Relaxed structures from a DFT study of a Ge dangling bond (backed by three Ge) near the interface of GeO2 on Ge(001)

They can include metastable forms and reference structures, such as a clean host or a free molecule. Learned potentials proposed many of the starting structures, and made any amorphous part.

A reaction's end (Ge124H7O63, charge +1), relaxed in r2SCAN:
194
Lattice="11.3532 0 0 0 11.3532 0 0.4811 -0.3806 28.5721" pbc="T T T"
O 1.535 0.642 0.142
O 5.001 4.763 0.094
H 4.197 9.545 0.065
O 5.699 0.587 0.539
O 3.136 2.783 0.822
O 8.566 8.197 0.769
H 11.121 5.406 0.993
Ge 7.156 1.368 1.334
Ge 2.015 7.455 1.284
Ge 9.729 9.46 1.3
Ge 4.243 4.012 1.51
Ge 10.162 4.345 1.526
Ge 3.823 9.23 1.508
Ge 2.018 1.609 1.564
Ge 7.44 7.09 1.658
Ge 8.565 11.173 2.644
Ge 2.921 5.638 2.736
Ge 0.174 8.405 2.658
Ge 0.155 2.736 2.753
Ge 5.72 8.361 2.825
Ge 5.869 2.786 2.855
Ge 3.061 11.173 2.861
Ge 8.734 5.584 3.034
Ge 10.044 1.249 4.088
Ge 4.508 1.258 4.247
Ge 1.539 4.187 4.191
Ge 7.169 9.843 4.179
Ge 1.485 9.855 4.203
Ge 7.247 4.16 4.323
Ge 4.38 6.914 4.259
Ge 10.21 7.039 4.272
Ge 3.007 2.732 5.563
Ge 8.694 2.68 5.61
Ge 2.949 8.403 5.602
Ge 8.667 8.446 5.577
Ge 11.432 11.252 5.614
Ge 0.195 5.574 5.692
Ge 5.798 5.551 5.706
Ge 5.873 11.236 5.706
Ge 1.551 1.329 6.983
Ge 10.092 4.131 7.038
Ge 7.259 7.02 7.019
Ge 4.389 9.81 7.036
Ge 7.293 1.304 7.091
Ge 4.388 4.112 7.08
Ge 1.598 6.988 7.093
Ge 10.045 9.838 7.065
Ge 2.965 -0.096 8.408
Ge 8.66 5.576 8.418
Ge 8.675 -0.105 8.526
Ge 0.169 2.729 8.455
Ge 5.84 2.714 8.474
Ge 3.003 5.56 8.507
Ge 5.832 8.41 8.458
Ge 11.489 8.405 8.459
Ge 1.578 9.831 9.845
Ge 4.383 1.298 9.856
Ge 10.124 1.318 9.905
Ge 1.568 4.135 9.909
Ge 7.257 4.175 9.853
Ge 4.444 6.984 9.901
Ge 10.064 6.975 9.87
Ge 7.228 9.826 9.913
Ge 0.193 -0.129 11.294
Ge 5.765 -0.114 11.294
Ge 3.01 2.716 11.316
Ge 8.698 2.789 11.26
Ge 5.845 5.548 11.312
Ge 11.486 5.565 11.291
Ge 3.012 8.437 11.272
Ge 8.656 8.39 11.308
Ge 7.194 1.397 12.584
Ge 1.581 7.006 12.648
Ge 1.623 1.254 12.732
Ge 4.415 4.153 12.749
Ge 7.233 6.971 12.739
Ge 10.12 9.807 12.694
Ge 10.097 4.162 12.755
Ge 4.377 9.835 12.78
Ge 8.614 -0.035 13.895
Ge 11.566 2.687 14.091
Ge 2.961 5.606 14.098
Ge 11.578 8.383 14.135
Ge 5.847 2.727 14.156
Ge 8.678 5.607 14.173
Ge 5.782 8.372 14.156
Ge 2.989 -0.119 14.286
Ge 7.308 9.865 15.331
Ge 10.058 1.246 15.371
Ge 1.621 4.12 15.503
Ge 7.256 4.175 15.576
Ge 4.277 7.026 15.626
Ge 10.178 6.966 15.581
Ge 4.52 1.264 15.659
Ge 1.555 9.77 15.732
Ge 9.166 8.952 16.583
Ge 10.894 10.771 16.723
Ge 8.941 2.88 16.779
Ge 6.018 -0.222 16.921
Ge 3.341 3.039 16.915
Ge 11.347 5.259 16.906
Ge 5.64 5.469 16.899
O 10.095 4.084 17.332
Ge 2.954 8.393 17.288
O 4.498 4.252 17.531
H 6.904 0.625 17.832
O 6.366 6.449 18.209
O 8.41 8.836 18.2
O 8.454 2.16 18.334
H 0.58 5.604 18.253
O 10.844 0.17 18.351
O 2.558 2.458 18.404
Ge 4.69 9.731 18.417
O 2.11 7.373 18.559
O 10.676 7.461 19.349
O 3.95 11.088 19.305
O 6.738 3.929 19.565
O 1.149 9.681 19.62
Ge 9.218 8.406 19.683
O 5.499 8.761 19.678
Ge 8.245 3.041 19.814
Ge 6.37 7.247 19.767
Ge 0.972 7.948 19.771
Ge 11.148 10.764 19.882
Ge 2.642 3.01 20.051
O 9.631 4.022 20.196
O 3.837 4.261 20.284
O 1.133 3.774 20.453
O 7.969 7.5 20.481
O 9.781 9.848 20.517
Ge 5.506 4.45 20.716
Ge 3.982 0.261 20.949
O 11.688 0.659 20.948
O 5.68 6.167 20.985
O 2.977 1.668 21.122
O 8.024 1.922 21.142
Ge 10.972 3.875 21.301
O 5.617 0.609 21.478
O 1.262 7.549 21.455
O 3.46 10.319 22.001
Ge 6.566 1.932 22.1
O 5.829 3.516 22.168
O 10.908 5.37 22.161
O 10.717 2.672 22.537
Ge 11.331 1.046 22.606
O 5.692 8.493 22.623
Ge 0.444 6.715 22.768
O 10.162 -0.097 23.161
Ge 4.406 9.538 23.223
O 10.468 7.548 23.605
O 1.331 0.965 23.723
O 6.989 1.566 23.746
O 7.709 6.453 23.7
O 3.517 2.727 23.835
Ge 6.129 7.22 23.783
O 1.729 6.275 23.881
O 4.684 6.191 23.965
H 3.922 3.548 24.136
O 3.241 8.671 24.189
O 5.034 10.786 24.349
O 7.97 10.337 24.491
Ge 6.646 0.108 24.603
Ge 9.258 6.716 24.589
Ge 3.191 6.96 24.569
Ge 2.06 2.251 24.651
Ge 9.582 -0.319 24.794
O 0.956 3.577 24.828
O 10.012 5.224 25.111
O 6.07 8.248 25.222
O 10.48 9.732 25.51
H 9.554 0.946 25.63
H 4.437 10.682 25.916
Ge 11.217 4.301 25.979
O 8.778 7.602 26.041
O 2.52 1.581 26.221
O 6.62 0.636 26.284
O 3.089 6.712 26.298
O 1.677 10.109 26.465
Ge 7.139 7.942 26.554
O 10.382 2.978 26.791
O 11.777 7.663 26.879
Ge 11.474 9.369 26.866
O 4.303 10.785 26.913
Ge 2.534 0.105 27.095
O 0.879 5.063 27.197
O 6.392 6.564 27.296
Ge 1.729 6.6 27.433
Ge 6.12 10.9 27.527
O 8.111 4.321 27.639
O 6.992 9.391 27.553
Ge 9.341 3.193 28.209
O 10.765 9.888 28.377
O 8.563 1.627 28.527
Ge 6.942 5.359 28.456

A reaction's end (Ge124H7O63, charge +1), relaxed in r2SCAN:
194
Lattice="11.3532 0 0 0 11.3532 0 0.4811 -0.3806 28.5721" pbc="T T T"
O 4.952 4.926 0.101
H 4.341 9.297 0.054
O 5.804 0.556 0.583
O 3.161 2.843 0.791
O 8.586 8.264 0.758
H 11.13 5.445 0.975
Ge 7.225 1.378 1.305
Ge 2.04 7.445 1.295
Ge 9.791 9.491 1.306
Ge 1.958 1.675 1.425
Ge 4.255 4.045 1.512
Ge 10.181 4.38 1.52
Ge 3.851 9.197 1.483
Ge 7.474 7.186 1.679
Ge 8.621 11.206 2.641
Ge 0.198 8.403 2.662
Ge 3.039 11.206 2.699
Ge 0.179 2.773 2.754
Ge 5.918 2.807 2.807
Ge 2.938 5.646 2.764
Ge 5.72 8.394 2.861
Ge 8.741 5.611 3.017
Ge 4.488 1.276 4.146
Ge 10.077 1.28 4.088
Ge 1.526 9.892 4.149
Ge 1.546 4.21 4.204
Ge 7.2 9.882 4.169
Ge 7.255 4.184 4.307
Ge 4.403 6.92 4.279
Ge 10.216 7.058 4.27
Ge 3.023 2.738 5.535
Ge 8.709 2.705 5.596
Ge 2.966 8.437 5.581
Ge 8.679 8.472 5.574
Ge 0.115 11.268 5.591
Ge 0.197 5.595 5.694
Ge 5.818 5.558 5.715
Ge 5.855 11.276 5.652
Ge 1.574 1.342 6.971
Ge 10.1 4.147 7.036
Ge 7.276 7.038 7.016
Ge 4.407 9.836 7.016
Ge 10.07 9.86 7.048
Ge 7.288 1.325 7.057
Ge 4.397 4.114 7.069
Ge 1.609 7.019 7.075
Ge 2.982 -0.082 8.399
Ge 0.182 2.741 8.443
Ge 8.671 5.592 8.417
Ge 5.843 8.43 8.444
Ge 8.678 -0.087 8.495
Ge 5.849 2.723 8.467
Ge 3.01 5.576 8.486
Ge 0.148 8.423 8.452
Ge 7.265 4.187 9.845
Ge 1.593 9.845 9.836
Ge 4.397 1.307 9.852
Ge 10.128 1.33 9.887
Ge 1.579 4.149 9.896
Ge 4.452 6.998 9.884
Ge 10.078 6.988 9.866
Ge 7.241 9.842 9.898
Ge 0.199 -0.117 11.279
Ge 5.777 -0.107 11.29
Ge 3.019 2.727 11.305
Ge 8.703 2.798 11.252
Ge 5.85 5.559 11.3
Ge 11.495 5.574 11.287
Ge 3.021 8.446 11.264
Ge 8.664 8.403 11.299
Ge 7.202 1.404 12.583
Ge 1.592 7.015 12.642
Ge 1.63 1.264 12.721
Ge 4.424 4.159 12.742
Ge 10.103 4.168 12.749
Ge 7.238 6.981 12.729
Ge 10.131 9.818 12.683
Ge 4.385 9.841 12.777
Ge 8.629 -0.028 13.889
Ge 11.572 2.69 14.085
Ge 2.969 5.607 14.091
Ge 11.584 8.392 14.127
Ge 5.848 2.728 14.157
Ge 8.679 5.612 14.165
Ge 5.786 8.374 14.155
Ge 2.994 -0.11 14.282
Ge 7.322 9.867 15.318
Ge 10.07 1.248 15.373
Ge 1.628 4.121 15.495
Ge 7.259 4.177 15.573
Ge 4.279 7.019 15.627
Ge 10.185 6.969 15.567
Ge 4.52 1.265 15.672
Ge 1.556 9.778 15.73
Ge 9.17 8.945 16.58
Ge 10.892 10.769 16.735
Ge 8.953 2.889 16.773
Ge 3.328 3.041 16.932
Ge 11.356 5.266 16.896
Ge 5.637 5.455 16.905
Ge 6.033 11.123 16.912
O 10.103 4.096 17.331
Ge 2.951 8.396 17.28
O 4.488 4.251 17.546
H 6.913 0.612 17.832
H 0.591 5.63 18.239
O 6.37 6.399 18.232
O 8.402 8.8 18.189
O 8.47 2.15 18.319
O 10.828 0.157 18.366
O 2.501 2.504 18.41
Ge 4.71 9.703 18.39
O 2.099 7.423 18.581
O 3.959 11.067 19.249
O 10.681 7.478 19.373
O 6.745 3.88 19.58
Ge 9.199 8.389 19.684
O 5.485 8.717 19.664
O 1.116 9.722 19.727
Ge 8.26 3.001 19.817
Ge 6.359 7.207 19.782
Ge 0.969 7.983 19.807
Ge 11.08 10.777 19.92
Ge 2.617 2.974 20.085
O 9.639 3.992 20.199
O 3.863 4.173 20.335
O 1.141 3.771 20.545
O 7.96 7.471 20.484
O 9.713 9.842 20.524
Ge 5.53 4.386 20.752
Ge 3.965 0.215 20.904
O 11.489 0.708 20.995
O 5.703 6.112 21.018
O 2.87 1.552 21.065
O 8.053 1.859 21.125
Ge 10.952 3.866 21.342
O 5.597 0.636 21.38
O 1.284 7.522 21.472
O 3.472 10.232 21.91
Ge 6.599 1.864 22.094
O 5.906 3.474 22.206
O 10.87 5.384 22.169
O 5.685 8.429 22.541
O 10.641 2.712 22.611
Ge 11.19 1.06 22.674
Ge 0.44 6.707 22.776
Ge 4.409 9.494 23.169
O 10.008 -0.054 23.274
O 3.368 2.815 23.543
O 10.461 7.565 23.598
O 1.235 0.951 23.726
O 7.056 1.448 23.717
O 7.715 6.42 23.664
Ge 6.106 7.13 23.654
H 3.913 3.51 23.934
O 4.674 6.096 23.901
O 1.691 6.245 23.926
O 3.233 8.593 24.096
O 5.022 10.778 24.192
Ge 3.202 6.905 24.527
Ge 2.083 2.231 24.562
Ge 9.255 6.707 24.555
Ge 6.558 0.078 24.653
O 7.894 10.279 24.737
O 0.985 3.558 24.845
Ge 9.516 -0.33 24.932
O 10.024 5.252 25.131
O 5.954 8.133 25.131
O 10.448 9.713 25.585
H 9.488 0.92 25.787
O 2.825 1.573 26.006
Ge 11.259 4.321 25.963
O 8.72 7.574 26.024
O 6.403 0.707 26.283
O 3.21 6.65 26.279
Ge 7.135 8.168 26.373
O 1.688 10.273 26.398
O 10.383 3.029 26.776
O 0.586 7.738 26.819
Ge 11.581 9.441 26.861
H 5.445 6.519 26.969
Ge 2.642 0.209 27.061
O 0.906 5.11 27.175
O 6.381 6.635 27.231
Ge 1.81 6.615 27.415
O 6.858 9.467 27.47
O 4.172 10.805 27.474
Ge 5.905 -0.364 27.555
O 8.079 4.34 27.65
Ge 9.365 3.228 28.201
O 10.887 9.891 28.406
O 1.757 0.691 28.487
O 8.598 1.66 28.486
Ge 6.975 5.377 28.521

A reaction's end (Ge124H7O63, charge +1), relaxed in r2SCAN:
194
Lattice="11.3532 0 0 0 11.3532 0 0.4811 -0.3806 28.5721" pbc="T T T"
O 5.018 4.761 0.097
H 4.347 9.284 0.08
O 5.929 0.391 0.628
O 3.17 2.782 0.815
O 8.304 8.467 0.762
H 11.16 5.417 0.997
Ge 2.01 7.428 1.273
Ge 9.715 9.51 1.299
Ge 7.255 1.396 1.367
Ge 1.947 1.647 1.465
Ge 4.255 4.012 1.517
Ge 10.188 4.365 1.528
Ge 3.834 9.168 1.503
Ge 7.392 7.149 1.678
Ge 0.154 8.378 2.631
Ge 2.925 5.634 2.745
Ge 3.025 11.178 2.725
Ge 8.633 11.22 2.703
Ge 0.173 2.765 2.779
Ge 5.884 2.789 2.846
Ge 5.686 8.358 2.904
Ge 8.747 5.631 3.001
Ge 10.079 1.291 4.133
Ge 1.48 9.875 4.143
Ge 4.47 1.249 4.178
Ge 1.546 4.206 4.211
Ge 7.177 9.87 4.182
Ge 7.249 4.196 4.296
Ge 4.356 6.899 4.303
Ge 10.204 7.055 4.283
Ge 3.013 2.731 5.549
Ge 8.692 2.72 5.608
Ge 2.923 8.424 5.589
Ge 8.664 8.468 5.583
Ge 0.107 11.26 5.613
Ge 5.802 5.55 5.719
Ge 0.193 5.592 5.699
Ge 5.843 11.258 5.675
Ge 1.565 1.337 6.985
Ge 10.091 4.15 7.046
Ge 7.259 7.032 7.02
Ge 4.382 9.822 7.022
Ge 7.274 1.325 7.064
Ge 4.39 4.106 7.079
Ge 1.589 7.012 7.096
Ge 10.055 9.853 7.06
Ge 2.971 -0.088 8.41
Ge 0.171 2.737 8.45
Ge 8.659 5.592 8.424
Ge 5.825 8.422 8.448
Ge 8.667 -0.086 8.501
Ge 5.838 2.718 8.478
Ge 3.001 5.57 8.494
Ge 11.483 8.418 8.467
Ge 1.58 9.842 9.844
Ge 4.385 1.303 9.86
Ge 10.117 1.327 9.894
Ge 1.568 4.146 9.902
Ge 7.255 4.184 9.851
Ge 4.442 6.992 9.893
Ge 10.061 6.986 9.877
Ge 7.226 9.84 9.899
Ge 5.766 -0.109 11.293
Ge 11.542 -0.119 11.286
Ge 3.008 2.725 11.312
Ge 8.696 2.797 11.256
Ge 5.842 5.556 11.307
Ge 11.485 5.572 11.291
Ge 3.01 8.443 11.269
Ge 8.65 8.403 11.305
Ge 7.194 1.403 12.581
Ge 1.581 7.013 12.646
Ge 1.618 1.264 12.726
Ge 4.415 4.159 12.746
Ge 7.229 6.979 12.734
Ge 10.12 9.816 12.688
Ge 10.095 4.167 12.753
Ge 4.376 9.84 12.777
Ge 8.618 -0.028 13.889
Ge 11.563 2.692 14.09
Ge 2.96 5.61 14.094
Ge 11.575 8.389 14.131
Ge 5.846 2.73 14.154
Ge 8.673 5.611 14.169
Ge 5.778 8.375 14.154
Ge 2.986 -0.109 14.279
Ge 7.312 9.867 15.318
Ge 10.057 1.249 15.371
Ge 1.621 4.124 15.499
Ge 7.255 4.175 15.576
Ge 4.275 7.025 15.625
Ge 10.178 6.966 15.574
Ge 4.518 1.267 15.66
Ge 1.552 9.781 15.725
Ge 9.163 8.948 16.577
Ge 10.886 10.77 16.722
Ge 8.941 2.881 16.784
Ge 6.028 -0.222 16.908
Ge 3.334 3.042 16.919
Ge 11.348 5.263 16.904
Ge 5.636 5.464 16.899
O 10.099 4.084 17.33
Ge 2.955 8.408 17.274
O 4.487 4.257 17.537
H 6.912 0.626 17.819
H 0.58 5.624 18.248
O 6.375 6.422 18.212
O 8.4 8.828 18.19
O 10.81 0.168 18.347
O 8.454 2.149 18.333
O 2.529 2.478 18.398
Ge 4.706 9.724 18.396
O 2.096 7.423 18.558
O 10.679 7.491 19.35
O 3.967 11.09 19.261
O 6.738 3.899 19.577
Ge 9.202 8.406 19.679
O 5.493 8.739 19.662
O 1.121 9.734 19.673
Ge 8.246 3.012 19.825
Ge 6.362 7.226 19.767
Ge 0.968 7.996 19.779
Ge 11.091 10.79 19.896
Ge 2.624 2.986 20.061
O 9.634 3.998 20.184
O 3.855 4.198 20.315
O 1.137 3.786 20.474
O 7.963 7.484 20.475
O 9.733 9.854 20.521
Ge 5.519 4.416 20.74
Ge 3.971 0.244 20.915
O 11.531 0.725 20.955
O 5.68 6.142 20.989
O 2.885 1.59 21.077
O 8.041 1.902 21.162
Ge 10.966 3.886 21.302
O 5.6 0.662 21.403
O 1.286 7.566 21.449
O 3.47 10.264 21.922
Ge 6.578 1.911 22.12
O 10.882 5.416 22.102
O 5.883 3.518 22.204
Ge 11.244 1.08 22.636
O 10.714 2.738 22.59
O 5.688 8.461 22.581
Ge 0.456 6.72 22.742
O 10.044 -0.019 23.218
Ge 4.401 9.523 23.183
O 3.437 2.768 23.62
O 10.481 7.559 23.586
O 1.271 0.939 23.709
O 7.711 6.431 23.692
Ge 6.119 7.189 23.723
O 7.002 1.511 23.757
O 1.719 6.243 23.864
H 3.933 3.503 24.002
O 4.686 6.159 23.957
O 3.227 8.632 24.117
O 5.025 10.799 24.217
Ge 9.285 6.684 24.537
Ge 3.185 6.939 24.538
Ge 6.584 0.071 24.628
Ge 2.107 2.198 24.585
O 7.944 10.327 24.646
Ge 9.551 -0.292 24.874
O 1.025 3.531 24.878
O 10.051 5.199 25.05
O 6.07 8.227 25.179
O 10.518 9.765 25.518
H 9.534 0.951 25.738
O 2.796 1.486 26.032
Ge 11.248 4.285 25.954
O 8.803 7.556 26.014
O 6.483 0.645 26.303
O 3.076 6.713 26.272
Ge 7.15 7.846 26.455
O 1.728 10.124 26.54
O 10.377 2.992 26.773
O 11.771 7.709 26.949
Ge 11.512 9.427 26.886
Ge 2.617 0.145 27.106
O 0.848 5.094 27.188
O 6.38 6.571 27.314
Ge 1.727 6.615 27.417
O 6.985 9.39 27.482
O 4.198 10.801 27.515
Ge 5.901 -0.315 27.595
O 8.149 4.379 27.658
Ge 9.373 3.226 28.206
H 7.498 9.257 28.313
O 10.709 9.933 28.367
O 1.745 0.639 28.532
O 8.566 1.674 28.514
Ge 6.948 5.367 28.483

A reaction's end (Ge124H7O63, charge +1), relaxed in r2SCAN:
194
Lattice="11.3532 0 0 0 11.3532 0 0.4811 -0.3806 28.5721" pbc="T T T"
O 4.981 4.868 0.074
O 5.844 0.502 0.644
O 3.139 2.856 0.796
O 8.568 8.234 0.771
H 11.121 5.487 1.022
Ge 1.933 7.426 1.211
Ge 7.229 1.383 1.34
Ge 9.73 9.501 1.28
Ge 1.916 1.728 1.442
Ge 4.261 4.063 1.478
Ge 10.156 4.411 1.516
Ge 7.433 7.119 1.615
Ge 3.714 9.279 1.586
Ge 0.159 8.427 2.629
Ge 2.927 5.681 2.708
Ge 8.628 11.229 2.657
Ge 3.007 -0.024 2.78
Ge 0.151 2.825 2.76
Ge 5.905 2.836 2.808
Ge 5.743 8.445 2.772
Ge 8.717 5.634 3.022
Ge 10.08 1.306 4.091
Ge 1.509 9.885 4.147
Ge 4.508 1.336 4.191
Ge 1.545 4.255 4.185
Ge 4.367 6.99 4.222
Ge 7.191 9.914 4.156
Ge 7.247 4.203 4.307
Ge 10.199 7.08 4.258
Ge 3.013 2.793 5.542
Ge 0.117 -0.047 5.595
Ge 8.701 2.726 5.597
Ge 2.954 8.461 5.589
Ge 8.667 8.496 5.56
Ge 5.856 -0.059 5.661
Ge 0.19 5.627 5.682
Ge 5.806 5.617 5.673
Ge 1.575 1.379 6.971
Ge 10.094 4.175 7.027
Ge 7.264 7.071 7.004
Ge 4.397 9.864 7.018
Ge 10.062 9.887 7.038
Ge 7.287 1.35 7.062
Ge 4.393 4.175 7.056
Ge 1.596 7.041 7.078
Ge 2.977 -0.05 8.4
Ge 0.172 2.77 8.441
Ge 8.66 5.619 8.405
Ge 5.835 8.456 8.442
Ge 11.489 8.452 8.448
Ge 8.678 -0.06 8.497
Ge 5.841 2.766 8.451
Ge 3.001 5.61 8.491
Ge 4.392 1.344 9.844
Ge 7.26 4.215 9.841
Ge 1.584 9.875 9.832
Ge 10.125 1.355 9.888
Ge 1.573 4.175 9.895
Ge 4.448 7.026 9.887
Ge 10.066 7.014 9.859
Ge 7.237 9.864 9.896
Ge 8.698 2.825 11.248
Ge 0.193 -0.092 11.281
Ge 5.773 -0.076 11.278
Ge 3.011 2.753 11.306
Ge 5.844 5.582 11.3
Ge 11.486 5.601 11.283
Ge 8.657 8.424 11.3
Ge 3.011 8.473 11.261
Ge 7.2 1.426 12.575
Ge 1.585 7.038 12.642
Ge 1.622 1.29 12.722
Ge 4.418 4.183 12.743
Ge 10.097 4.192 12.748
Ge 7.234 7 12.731
Ge 10.126 9.838 12.684
Ge 4.38 9.869 12.769
Ge 8.623 -0.006 13.886
Ge 5.848 2.748 14.148
Ge 11.563 2.714 14.089
Ge 2.959 5.628 14.093
Ge 5.779 8.397 14.147
Ge 11.577 8.412 14.132
Ge 8.674 5.629 14.171
Ge 2.987 -0.085 14.275
Ge 7.315 9.887 15.312
Ge 10.058 1.27 15.375
Ge 1.622 4.14 15.504
Ge 7.255 4.186 15.575
Ge 4.274 7.044 15.621
Ge 10.179 6.985 15.577
Ge 4.523 1.284 15.658
Ge 1.553 9.806 15.729
Ge 9.162 8.968 16.579
Ge 10.884 10.791 16.735
Ge 8.936 2.891 16.797
Ge 6.027 -0.213 16.907
Ge 3.335 3.051 16.924
Ge 11.345 5.278 16.91
Ge 5.634 5.475 16.893
O 10.09 4.104 17.329
Ge 2.954 8.429 17.274
O 4.478 4.278 17.537
H 6.912 0.639 17.812
O 6.397 6.421 18.195
O 8.392 8.851 18.186
O 8.454 2.138 18.335
H 0.576 5.638 18.255
O 10.793 0.183 18.36
O 2.54 2.457 18.392
Ge 4.715 9.723 18.398
O 2.085 7.456 18.555
O 10.677 7.523 19.322
O 3.976 11.083 19.262
O 6.742 3.868 19.585
Ge 9.19 8.412 19.675
O 5.495 8.722 19.652
O 1.106 9.769 19.686
Ge 8.244 2.976 19.846
Ge 6.359 7.204 19.763
Ge 0.959 8.029 19.781
Ge 11.064 10.808 19.917
Ge 2.62 2.943 20.067
O 9.645 3.946 20.183
O 3.862 4.138 20.327
O 1.138 3.764 20.453
O 7.963 7.466 20.46
O 9.711 9.856 20.53
Ge 5.522 4.381 20.75
Ge 3.969 0.212 20.928
O 11.462 0.747 20.987
O 5.662 6.111 20.959
O 2.846 1.534 21.075
O 8.043 1.88 21.195
Ge 10.978 3.884 21.301
O 5.593 0.671 21.382
O 1.268 7.598 21.448
O 3.498 10.197 21.898
O 10.872 5.446 22.03
Ge 6.574 1.884 22.154
O 5.891 3.501 22.223
O 10.776 2.786 22.64
O 5.707 8.384 22.577
Ge 11.208 1.098 22.676
Ge 0.455 6.713 22.73
Ge 4.426 9.454 23.167
O 9.941 0.079 23.259
O 10.515 7.545 23.621
O 1.228 0.876 23.747
O 3.462 2.627 23.677
O 7.755 6.407 23.721
O 6.973 1.477 23.793
O 1.751 6.165 23.778
Ge 6.16 7.159 23.776
H 3.953 3.37 24.049
O 4.729 6.108 23.971
O 3.24 8.566 24.1
O 5.018 10.761 24.171
Ge 3.202 6.864 24.486
Ge 9.306 6.701 24.596
Ge 6.54 0.048 24.688
Ge 2.129 2.071 24.65
O 7.934 10.336 24.749
Ge 9.527 -0.248 24.93
O 1.108 3.45 24.984
O 10.1 5.204 25.079
O 6.09 8.239 25.174
O 10.643 9.875 25.465
H 9.501 0.968 25.828
O 2.85 1.267 26.039
Ge 11.265 4.237 25.966
O 8.83 7.661 26.008
O 3.021 6.583 26.209
O 6.307 0.604 26.342
Ge 7.176 8.004 26.505
O 1.818 9.922 26.703
O 10.377 2.953 26.777
O 11.705 7.641 26.841
Ge 11.514 9.374 26.862
Ge 2.686 -0.011 27.193
O 0.822 5.047 27.238
O 6.489 6.541 27.172
Ge 1.674 6.587 27.344
O 8.112 4.296 27.644
O 6.923 9.367 27.585
Ge 5.967 10.854 27.632
H 4.638 7.72 27.707
H 4.327 8.398 27.655
O 4.215 10.623 27.753
Ge 9.372 3.201 28.201
O 10.728 9.891 28.343
Ge 6.962 5.39 28.397
O 8.623 1.631 28.528
O 1.764 0.603 28.55
